Relaxed structures: SrMg2P2O8

In SrMg2P2O8, every Sr atom was replaced by Ca or Ba. Each began in the structure of SrMg2P2O8, and the atoms and the lattice relaxed within its symmetry.

CaMg2P2O8 (P-3), relaxed in PBEsol (VASP):
{"group": "P-3", "cell": {"a": 5.151, "c": 7.585}, "sites": [["Ca", "1a", 0, 0, 0], ["Mg", "2d", "1/3", "2/3", 0.2956], ["O", "2d", "1/3", "2/3", 0.5448], ["O", "6g", 0.0403, 0.3922, 0.8147], ["P", "2d", "1/3", "2/3", 0.7445]]}

BaMg2P2O8 (P-3), held on the lattice of SrMg2P2O8, relaxed in r2SCAN (VASP):
{"group": "P-3", "cell": {"a": 5.231, "c": 7.829}, "sites": [["Ba", "1a", 0, 0, 0], ["Mg", "2d", "1/3", "2/3", 0.3076], ["O", "2d", "1/3", "2/3", 0.5441], ["O", "6g", 0.0303, 0.4353, 0.805], ["P", "2d", "1/3", "2/3", 0.736]]}

BaMg2P2O8 (P-3), held on the lattice of SrMg2P2O8, relaxed in PBEsol (VASP):
{"group": "P-3", "cell": {"a": 5.229, "c": 7.851}, "sites": [["Ba", "1a", 0, 0, 0], ["Mg", "2d", "1/3", "2/3", 0.3075], ["O", "2d", "1/3", "2/3", 0.5443], ["O", "6g", 0.03, 0.4287, 0.8062], ["P", "2d", "1/3", "2/3", 0.7369]]}
